Relaxed structures from a DFT study of SiH2Cl2 adsorbed on bare TiN(111), ending in Ti

They can include metastable forms and reference structures, such as a clean host or a free molecule. Learned potentials proposed many of the starting structures, and made any amorphous part.

A slab (Cl2H2N36O12SiTi48, net moment 4.5 μB), relaxed in r2SCAN+rVV10 with the first 48 atoms held:
101
Lattice="10.3475 0 0 -5.1737 8.9612 0 0 0 29" pbc="T T F"
O 1.725 0 5
O 6.898 0 5
O -0.862 1.494 5
O 4.311 1.494 5
O 1.725 2.987 5
O 6.898 2.987 5
O -0.862 4.481 5
O 4.311 4.481 5
O -3.449 5.974 5
O 1.725 5.974 5
O -0.862 7.468 5
O 4.311 7.468 5
Ti 3.449 0 5.95
Ti 8.623 0 5.95
Ti 0.862 1.494 5.95
Ti 6.036 1.494 5.95
Ti -1.725 2.987 5.95
Ti 3.449 2.987 5.95
Ti 0.862 4.481 5.95
Ti 6.036 4.481 5.95
Ti -1.725 5.974 5.95
Ti 3.449 5.974 5.95
Ti -4.311 7.468 5.95
Ti 0.862 7.468 5.95
N 0 0 7.17
N 5.174 0 7.17
N 2.587 1.494 7.17
N 7.761 1.494 7.17
N 0 2.987 7.17
N 5.174 2.987 7.17
N -2.587 4.481 7.17
N 2.587 4.481 7.17
N 0 5.974 7.17
N 5.174 5.974 7.17
N -2.587 7.468 7.17
N 2.587 7.468 7.17
Ti 1.725 0 8.389
Ti 6.898 0 8.389
Ti -0.862 1.494 8.389
Ti 4.311 1.494 8.389
Ti 1.725 2.987 8.389
Ti 6.898 2.987 8.389
Ti -0.862 4.481 8.389
Ti 4.311 4.481 8.389
Ti -3.449 5.974 8.389
Ti 1.725 5.974 8.389
Ti -0.862 7.468 8.389
Ti 4.311 7.468 8.389
N 3.455 0.008 9.629
N 8.628 0.001 9.633
N 0.862 1.492 9.634
N 6.042 1.494 9.629
N -1.719 2.981 9.624
N 3.445 2.987 9.626
N 0.857 4.481 9.625
N 6.033 4.483 9.62
N -1.72 5.981 9.622
N 3.444 5.979 9.624
N -4.311 7.473 9.629
N 0.866 7.473 9.629
Ti -2.578 4.475 10.828
Ti 5.182 0.001 10.862
Ti 2.58 1.491 10.876
Ti 7.764 1.495 10.88
Ti -0.004 2.978 10.879
Ti 5.174 2.982 10.861
Ti 2.581 4.478 10.857
Ti 0.003 5.983 10.868
Ti 5.162 5.982 10.85
Ti -2.589 7.487 10.861
Ti 2.588 7.471 10.876
Ti -5.166 8.952 10.874
N -3.437 5.961 12.027
N 1.712 0.003 12.117
N 6.885 0.007 12.107
N -0.865 1.498 12.114
N 4.311 1.495 12.093
N 1.726 3.007 12.085
N 6.92 2.997 12.073
N -0.862 4.476 12.083
N 4.283 4.488 12.064
N 1.734 5.96 12.078
N -0.845 7.491 12.088
N 4.323 7.463 12.111
Ti 6.032 4.492 13.134
Ti 3.468 0.006 13.196
Ti 0.864 1.513 13.216
Ti 6.039 1.524 13.22
Ti 3.435 3.017 13.209
Ti 8.592 3.032 13.225
Ti 0.858 4.495 13.212
Ti -1.722 5.99 13.176
Ti 3.433 5.961 13.204
Ti -4.272 7.423 13.24
Ti 0.885 7.465 13.216
Ti 3.468 8.96 13.207
Cl -0.002 0.013 15.01
Cl 5.175 0.003 15.006
H -1.52 5.697 15.003
Si -3.142 5.447 15.115
H 7.146 5.46 16.6

A slab (Cl2H2N36O12SiTi48, net moment 5.2 μB), relaxed in r2SCAN+rVV10 with the first 48 atoms held:
101
Lattice="10.3475 0 0 -5.1737 8.9612 0 0 0 29" pbc="T T F"
O 1.725 0 5
O 6.898 0 5
O -0.862 1.494 5
O 4.311 1.494 5
O 1.725 2.987 5
O 6.898 2.987 5
O -0.862 4.481 5
O 4.311 4.481 5
O -3.449 5.974 5
O 1.725 5.974 5
O -0.862 7.468 5
O 4.311 7.468 5
Ti 3.449 0 5.95
Ti 8.623 0 5.95
Ti 0.862 1.494 5.95
Ti 6.036 1.494 5.95
Ti -1.725 2.987 5.95
Ti 3.449 2.987 5.95
Ti 0.862 4.481 5.95
Ti 6.036 4.481 5.95
Ti -1.725 5.974 5.95
Ti 3.449 5.974 5.95
Ti -4.311 7.468 5.95
Ti 0.862 7.468 5.95
N 0 0 7.17
N 5.174 0 7.17
N 2.587 1.494 7.17
N 7.761 1.494 7.17
N 0 2.987 7.17
N 5.174 2.987 7.17
N -2.587 4.481 7.17
N 2.587 4.481 7.17
N 0 5.974 7.17
N 5.174 5.974 7.17
N -2.587 7.468 7.17
N 2.587 7.468 7.17
Ti 1.725 0 8.389
Ti 6.898 0 8.389
Ti -0.862 1.494 8.389
Ti 4.311 1.494 8.389
Ti 1.725 2.987 8.389
Ti 6.898 2.987 8.389
Ti -0.862 4.481 8.389
Ti 4.311 4.481 8.389
Ti -3.449 5.974 8.389
Ti 1.725 5.974 8.389
Ti -0.862 7.468 8.389
Ti 4.311 7.468 8.389
N 3.447 0.005 9.629
N 8.625 0.002 9.631
N 0.862 1.5 9.633
N 6.038 1.492 9.631
N -1.723 2.99 9.634
N 3.451 2.99 9.633
N 0.864 4.489 9.631
N 6.038 4.48 9.634
N -1.728 5.975 9.629
N 3.452 5.979 9.631
N -4.308 7.47 9.634
N 0.864 7.471 9.627
Ti 10.346 -0.001 10.863
Ti 2.586 1.5 10.879
Ti 7.761 1.497 10.858
Ti 0.004 2.997 10.865
Ti 5.176 2.976 10.863
Ti 2.587 4.479 10.859
Ti 7.759 4.478 10.88
Ti -0.007 5.98 10.863
Ti 5.174 5.979 10.863
Ti -2.586 7.466 10.862
Ti 2.585 7.468 10.87
Ti -0.008 8.959 10.863
N 1.725 0 12.088
N 6.904 0.006 12.07
N -0.852 1.516 12.067
N 4.318 1.501 12.086
N 1.717 3.008 12.091
N 6.889 2.974 12.092
N -0.856 4.481 12.086
N 4.322 4.467 12.066
N -3.449 5.982 12.087
N 1.731 5.976 12.072
N -0.882 7.472 12.091
N 4.321 7.472 12.086
Ti 3.45 0.018 13.205
Ti 0.865 1.514 13.234
Ti 6.039 1.474 13.204
Ti 3.443 2.998 13.232
Ti 8.616 2.991 13.231
Ti 0.865 4.515 13.202
Ti 6.039 4.481 13.232
Ti -1.727 5.974 13.208
Ti 3.46 5.996 13.23
Ti -4.299 7.475 13.204
Ti 0.865 7.475 13.213
Ti 3.457 8.957 13.231
Cl -0.813 1.565 15.037
Cl 4.362 4.418 15.038
H 0.728 7.477 15.064
Si 2.371 7.483 15.112
H 2.521 7.477 16.591

A slab (Cl2H2N36O12SiTi48, net moment 4.6 μB), relaxed in r2SCAN+rVV10 with the first 48 atoms held:
101
Lattice="10.3475 0 0 -5.1737 8.9612 0 0 0 29" pbc="T T F"
O 1.725 0 5
O 6.898 0 5
O -0.862 1.494 5
O 4.311 1.494 5
O 1.725 2.987 5
O 6.898 2.987 5
O -0.862 4.481 5
O 4.311 4.481 5
O -3.449 5.974 5
O 1.725 5.974 5
O -0.862 7.468 5
O 4.311 7.468 5
Ti 3.449 0 5.95
Ti 8.623 0 5.95
Ti 0.862 1.494 5.95
Ti 6.036 1.494 5.95
Ti -1.725 2.987 5.95
Ti 3.449 2.987 5.95
Ti 0.862 4.481 5.95
Ti 6.036 4.481 5.95
Ti -1.725 5.974 5.95
Ti 3.449 5.974 5.95
Ti -4.311 7.468 5.95
Ti 0.862 7.468 5.95
N 0 0 7.17
N 5.174 0 7.17
N 2.587 1.494 7.17
N 7.761 1.494 7.17
N 0 2.987 7.17
N 5.174 2.987 7.17
N -2.587 4.481 7.17
N 2.587 4.481 7.17
N 0 5.974 7.17
N 5.174 5.974 7.17
N -2.587 7.468 7.17
N 2.587 7.468 7.17
Ti 1.725 0 8.389
Ti 6.898 0 8.389
Ti -0.862 1.494 8.389
Ti 4.311 1.494 8.389
Ti 1.725 2.987 8.389
Ti 6.898 2.987 8.389
Ti -0.862 4.481 8.389
Ti 4.311 4.481 8.389
Ti -3.449 5.974 8.389
Ti 1.725 5.974 8.389
Ti -0.862 7.468 8.389
Ti 4.311 7.468 8.389
N 8.627 0.009 9.631
N 0.864 1.5 9.625
N 6.04 1.492 9.631
N 3.454 2.985 9.624
N 8.619 2.991 9.633
N 0.863 4.483 9.624
N 6.034 4.484 9.625
N -1.729 5.978 9.631
N 3.452 5.978 9.625
N -4.307 7.475 9.631
N 0.865 7.468 9.625
N -1.72 8.96 9.633
Ti 0.003 0.005 10.874
Ti 2.594 1.486 10.865
Ti 7.763 1.496 10.877
Ti -0.016 2.993 10.861
Ti 5.182 2.979 10.864
Ti 2.593 4.47 10.853
Ti 7.757 4.48 10.876
Ti -0.006 5.972 10.862
Ti 5.177 5.992 10.86
Ti -2.589 7.467 10.877
Ti 2.595 7.472 10.861
Ti 0.002 8.957 10.871
N 1.726 0.006 12.105
N 6.901 0.003 12.102
N -0.859 1.501 12.106
N 4.315 1.498 12.067
N 1.728 2.995 12.06
N 6.897 2.994 12.105
N -0.865 4.485 12.062
N 4.31 4.485 12.06
N -3.449 5.978 12.106
N 1.732 5.969 12.067
N -0.858 7.47 12.102
N 4.318 7.478 12.061
Ti 3.472 0.021 13.206
Ti 0.88 1.546 13.206
Ti 6.023 1.495 13.204
Ti -1.717 3.02 13.215
Ti 3.459 2.983 13.229
Ti 0.87 4.49 13.184
Ti 5.995 4.501 13.207
Ti -1.709 5.965 13.21
Ti 3.456 5.982 13.182
Ti 0.891 7.435 13.206
Ti 6.019 7.482 13.214
Ti 3.466 8.954 13.209
Cl 7.759 1.503 15.002
Cl -2.581 7.481 15.002
H 3.492 2.937 15.081
Si 2.682 4.357 15.097
H 2.603 4.485 16.575

A slab (Cl2H2N36O12SiTi48), relaxed in rev-vdW-DF2 with the first 48 atoms held:
101
Lattice="10.362 0 0 -5.181 8.9737 0 0 0 29.0406" pbc="T T F"
O 1.727 0 5.007
O 6.908 0 5.007
O -0.863 1.496 5.007
O 4.317 1.496 5.007
O 1.727 2.991 5.007
O 6.908 2.991 5.007
O -0.863 4.487 5.007
O 4.317 4.487 5.007
O -3.454 5.982 5.007
O 1.727 5.982 5.007
O -0.863 7.479 5.007
O 4.317 7.479 5.007
Ti 3.454 0 5.958
Ti 8.635 0 5.958
Ti 0.863 1.496 5.958
Ti 6.045 1.496 5.958
Ti -1.727 2.991 5.958
Ti 3.454 2.991 5.958
Ti 0.863 4.487 5.958
Ti 6.045 4.487 5.958
Ti -1.727 5.982 5.958
Ti 3.454 5.982 5.958
Ti -4.317 7.479 5.958
Ti 0.863 7.479 5.958
N 0 0 7.18
N 5.181 0 7.18
N 2.591 1.496 7.18
N 7.772 1.496 7.18
N 0 2.991 7.18
N 5.181 2.991 7.18
N -2.591 4.487 7.18
N 2.591 4.487 7.18
N 0 5.982 7.18
N 5.181 5.982 7.18
N -2.591 7.479 7.18
N 2.591 7.479 7.18
Ti 1.727 0 8.401
Ti 6.908 0 8.401
Ti -0.863 1.496 8.401
Ti 4.317 1.496 8.401
Ti 1.727 2.991 8.401
Ti 6.908 2.991 8.401
Ti -0.863 4.487 8.401
Ti 4.317 4.487 8.401
Ti -3.454 5.982 8.401
Ti 1.727 5.982 8.401
Ti -0.863 7.479 8.401
Ti 4.317 7.479 8.401
N 3.455 0.007 9.643
N 0.869 1.5 9.643
N 6.046 1.493 9.64
N -1.725 2.988 9.642
N 3.459 3.001 9.638
N 0.86 4.487 9.64
N 6.046 4.49 9.641
N -1.731 5.981 9.641
N 3.456 5.986 9.641
N -4.315 7.482 9.643
N 0.86 7.478 9.642
N 3.455 8.97 9.64
Ti -0.005 0.01 10.873
Ti 5.183 -0.001 10.886
Ti 2.602 1.515 10.874
Ti 7.771 1.481 10.882
Ti -0.002 2.993 10.886
Ti 5.184 2.989 10.868
Ti 2.587 4.488 10.868
Ti 7.768 4.479 10.874
Ti -0.013 5.974 10.882
Ti 5.186 5.991 10.882
Ti -2.579 7.479 10.874
Ti 2.585 7.471 10.874
N 1.74 0.023 12.076
N 4.314 1.501 12.113
N 9.496 1.483 12.122
N 1.734 2.991 12.113
N 6.925 2.976 12.107
N -0.882 4.488 12.117
N 4.327 4.503 12.099
N -3.442 5.995 12.103
N 1.705 5.99 12.107
N -0.873 7.47 12.122
N 4.322 7.495 12.103
N 1.737 8.959 12.117
Ti 3.444 0.007 13.226
Ti 0.874 1.491 13.226
Ti 6.026 1.525 13.202
Ti -1.71 2.982 13.202
Ti 3.488 3.051 13.24
Ti 0.898 4.486 13.202
Ti 6.04 4.489 13.236
Ti -1.735 5.967 13.22
Ti 3.458 5.98 13.236
Ti 0.847 7.488 13.202
Ti 3.444 8.96 13.22
Ti -4.314 7.484 13.254
H 5.219 2.964 14.218
H 2.546 4.508 14.218
Cl 1.775 0.084 15.04
Si 5.208 6.031 15.09
Cl 5.136 5.907 17.154

A slab (Cl2H2N36O12SiTi48, net moment 3.3 μB), relaxed in vdW-DF2 with the first 48 atoms held:
101
Lattice="10.6041 0 0 -5.3021 9.1834 0 0 0 29.7192" pbc="T T F"
O 1.768 0 5.124
O 7.069 0 5.124
O -0.883 1.531 5.124
O 4.418 1.531 5.124
O 1.768 3.061 5.124
O 7.069 3.061 5.124
O -0.883 4.592 5.124
O 4.418 4.592 5.124
O -3.535 6.122 5.124
O 1.768 6.122 5.124
O -0.883 7.653 5.124
O 4.418 7.653 5.124
Ti 3.534 0 6.098
Ti 8.837 0 6.098
Ti 0.883 1.531 6.098
Ti 6.186 1.531 6.098
Ti -1.768 3.061 6.098
Ti 3.534 3.061 6.098
Ti 0.883 4.592 6.098
Ti 6.186 4.592 6.098
Ti -1.768 6.122 6.098
Ti 3.534 6.122 6.098
Ti -4.418 7.653 6.098
Ti 0.883 7.653 6.098
N 0 0 7.348
N 5.302 0 7.348
N 2.651 1.531 7.348
N 7.953 1.531 7.348
N 0 3.061 7.348
N 5.302 3.061 7.348
N -2.651 4.592 7.348
N 2.651 4.592 7.348
N 0 6.122 7.348
N 5.302 6.122 7.348
N -2.651 7.653 7.348
N 2.651 7.653 7.348
Ti 1.768 0 8.597
Ti 7.069 0 8.597
Ti -0.883 1.531 8.597
Ti 4.418 1.531 8.597
Ti 1.768 3.061 8.597
Ti 7.069 3.061 8.597
Ti -0.883 4.592 8.597
Ti 4.418 4.592 8.597
Ti -3.535 6.122 8.597
Ti 1.768 6.122 8.597
Ti -0.883 7.653 8.597
Ti 4.418 7.653 8.597
N 3.535 0.001 9.867
N 8.836 0 9.863
N 0.884 1.531 9.867
N 6.188 1.528 9.859
N -1.767 3.063 9.861
N 3.536 3.064 9.859
N 0.88 4.592 9.859
N 6.188 4.594 9.859
N -1.767 6.122 9.863
N 3.536 6.126 9.859
N -4.415 7.658 9.864
N 0.885 7.655 9.861
Ti 5.298 0.003 11.136
Ti 10.594 -0.001 11.136
Ti 2.658 1.542 11.134
Ti 7.952 1.525 11.126
Ti 5.312 3.05 11.12
Ti 0.004 3.059 11.136
Ti 2.636 4.595 11.12
Ti 7.943 4.595 11.142
Ti -0.005 6.119 11.126
Ti 5.305 6.128 11.127
Ti -2.647 7.644 11.136
Ti 2.659 7.646 11.142
N 4.425 4.604 12.318
N 1.767 0 12.365
N 7.064 -0.001 12.389
N 4.422 1.532 12.404
N 9.719 1.524 12.394
N 1.767 3.066 12.404
N 7.071 3.055 12.404
N -0.882 4.587 12.389
N -3.528 6.132 12.41
N 1.761 6.121 12.404
N -0.889 7.648 12.394
N 4.424 7.664 12.41
Ti 8.8 0.012 13.518
Ti 6.18 1.533 13.522
Ti -1.75 3.048 13.523
Ti 3.573 3.128 13.489
Ti 0.888 4.588 13.522
Ti -1.738 6.096 13.518
Ti -4.414 7.661 13.531
Ti 0.863 7.662 13.523
Ti 3.544 0.003 13.553
Ti 0.882 1.54 13.553
Ti 6.18 4.598 13.559
Ti 3.543 6.121 13.558
Cl 1.77 0.005 15.414
H 6.068 4.952 15.446
H 3.905 6.202 15.445
Si 4.465 4.674 15.485
Cl 4.241 4.288 17.538

A slab (Cl2H2N36O12SiTi48, net moment 1.6 μB), relaxed in rev-vdW-DF2 with the first 48 atoms held:
101
Lattice="10.362 0 0 -5.181 8.9737 0 0 0 29.0406" pbc="T T F"
O 1.727 0 5.007
O 6.908 0 5.007
O -0.863 1.496 5.007
O 4.317 1.496 5.007
O 1.727 2.991 5.007
O 6.908 2.991 5.007
O -0.863 4.487 5.007
O 4.317 4.487 5.007
O -3.454 5.982 5.007
O 1.727 5.982 5.007
O -0.863 7.479 5.007
O 4.317 7.479 5.007
Ti 3.454 0 5.958
Ti 8.635 0 5.958
Ti 0.863 1.496 5.958
Ti 6.045 1.496 5.958
Ti -1.727 2.991 5.958
Ti 3.454 2.991 5.958
Ti 0.863 4.487 5.958
Ti 6.045 4.487 5.958
Ti -1.727 5.982 5.958
Ti 3.454 5.982 5.958
Ti -4.317 7.479 5.958
Ti 0.863 7.479 5.958
N 0 0 7.18
N 5.181 0 7.18
N 2.591 1.496 7.18
N 7.772 1.496 7.18
N 0 2.991 7.18
N 5.181 2.991 7.18
N -2.591 4.487 7.18
N 2.591 4.487 7.18
N 0 5.982 7.18
N 5.181 5.982 7.18
N -2.591 7.479 7.18
N 2.591 7.479 7.18
Ti 1.727 0 8.401
Ti 6.908 0 8.401
Ti -0.863 1.496 8.401
Ti 4.317 1.496 8.401
Ti 1.727 2.991 8.401
Ti 6.908 2.991 8.401
Ti -0.863 4.487 8.401
Ti 4.317 4.487 8.401
Ti -3.454 5.982 8.401
Ti 1.727 5.982 8.401
Ti -0.863 7.479 8.401
Ti 4.317 7.479 8.401
N 8.639 0.008 9.642
N 0.866 1.502 9.636
N 6.049 1.494 9.641
N 3.458 2.989 9.636
N 8.63 2.994 9.644
N 0.864 4.489 9.636
N 6.041 4.49 9.636
N -1.732 5.986 9.642
N 3.456 5.986 9.638
N -4.314 7.485 9.642
N 0.867 7.478 9.636
N -1.723 8.971 9.643
Ti 0.005 0.009 10.887
Ti 2.595 1.487 10.874
Ti 7.773 1.497 10.884
Ti -0.016 2.996 10.872
Ti 5.189 2.984 10.876
Ti 2.595 4.478 10.868
Ti 7.763 4.487 10.886
Ti -0.007 5.982 10.873
Ti 5.186 6 10.871
Ti -2.594 7.476 10.884
Ti 2.598 7.484 10.872
Ti 0.004 8.967 10.881
N 1.731 0.012 12.13
N -0.857 1.506 12.13
N 4.32 1.498 12.091
N 1.729 2.996 12.083
N 6.9 2.998 12.131
N -0.868 4.491 12.09
N 4.317 4.489 12.082
N 1.732 5.98 12.089
N 6.901 5.985 12.131
N -0.856 7.475 12.125
N 4.322 7.488 12.089
N 1.731 8.969 12.125
Ti 3.481 0.006 13.207
Ti 8.652 0.003 13.211
Ti 0.882 1.55 13.224
Ti 6.039 1.482 13.209
Ti -1.732 3.018 13.218
Ti 3.462 2.987 13.235
Ti 0.872 4.493 13.196
Ti 6.001 4.506 13.222
Ti -1.726 5.976 13.212
Ti 3.458 5.985 13.194
Ti 0.892 7.444 13.221
Ti -4.326 7.501 13.218
Cl 7.771 1.505 15.016
Cl -2.587 7.49 15.016
H 3.503 2.924 15.095
Si 2.689 4.351 15.118
H 2.617 4.477 16.606

A slab (Cl2H2N36O12SiTi48, net moment 1.7 μB), relaxed in vdW-DF2 with the first 48 atoms held:
101
Lattice="10.6041 0 0 -5.3021 9.1834 0 0 0 29.7192" pbc="T T F"
O 1.768 0 5.124
O 7.069 0 5.124
O -0.883 1.531 5.124
O 4.418 1.531 5.124
O 1.768 3.061 5.124
O 7.069 3.061 5.124
O -0.883 4.592 5.124
O 4.418 4.592 5.124
O -3.535 6.122 5.124
O 1.768 6.122 5.124
O -0.883 7.653 5.124
O 4.418 7.653 5.124
Ti 3.534 0 6.098
Ti 8.837 0 6.098
Ti 0.883 1.531 6.098
Ti 6.186 1.531 6.098
Ti -1.768 3.061 6.098
Ti 3.534 3.061 6.098
Ti 0.883 4.592 6.098
Ti 6.186 4.592 6.098
Ti -1.768 6.122 6.098
Ti 3.534 6.122 6.098
Ti -4.418 7.653 6.098
Ti 0.883 7.653 6.098
N 0 0 7.348
N 5.302 0 7.348
N 2.651 1.531 7.348
N 7.953 1.531 7.348
N 0 3.061 7.348
N 5.302 3.061 7.348
N -2.651 4.592 7.348
N 2.651 4.592 7.348
N 0 6.122 7.348
N 5.302 6.122 7.348
N -2.651 7.653 7.348
N 2.651 7.653 7.348
Ti 1.768 0 8.597
Ti 7.069 0 8.597
Ti -0.883 1.531 8.597
Ti 4.418 1.531 8.597
Ti 1.768 3.061 8.597
Ti 7.069 3.061 8.597
Ti -0.883 4.592 8.597
Ti 4.418 4.592 8.597
Ti -3.535 6.122 8.597
Ti 1.768 6.122 8.597
Ti -0.883 7.653 8.597
Ti 4.418 7.653 8.597
N 8.84 0.008 9.865
N 0.887 1.538 9.858
N 6.19 1.528 9.865
N 3.538 3.059 9.859
N 8.832 3.062 9.866
N 0.885 4.593 9.859
N 6.18 4.594 9.858
N -1.773 6.126 9.865
N 3.536 6.124 9.86
N -4.414 7.659 9.865
N 0.887 7.651 9.858
N -1.764 9.18 9.867
Ti 0.008 0.011 11.131
Ti 2.659 1.522 11.128
Ti 7.955 1.532 11.141
Ti 5.308 3.05 11.13
Ti -0.018 3.068 11.122
Ti 2.658 4.579 11.127
Ti 7.941 4.59 11.131
Ti -0.009 6.12 11.124
Ti 5.304 6.142 11.12
Ti -2.655 7.65 11.141
Ti 2.659 7.659 11.123
Ti 0.006 9.172 11.127
N 1.773 0.008 12.419
N -0.881 1.539 12.418
N 4.417 1.539 12.369
N 1.771 3.067 12.365
N 7.063 3.063 12.419
N -0.888 4.594 12.358
N 4.415 4.593 12.364
N 1.774 6.115 12.373
N 7.065 6.127 12.419
N -0.881 7.648 12.415
N 4.423 7.661 12.357
N 1.773 9.181 12.415
Ti 3.576 0.021 13.514
Ti 6.159 1.511 13.517
Ti 0.902 1.586 13.516
Ti -1.76 3.108 13.527
Ti 0.887 4.596 13.516
Ti 6.141 4.612 13.514
Ti -1.755 6.092 13.522
Ti 3.541 6.126 13.514
Ti 0.914 7.614 13.518
Ti 6.151 7.676 13.527
Ti 3.567 9.165 13.521
Ti 3.543 3.056 13.577
Cl 7.951 1.538 15.359
Cl -2.65 7.664 15.358
H 3.531 3.082 15.458
Si 2.725 4.488 15.46
H 2.639 4.635 16.936
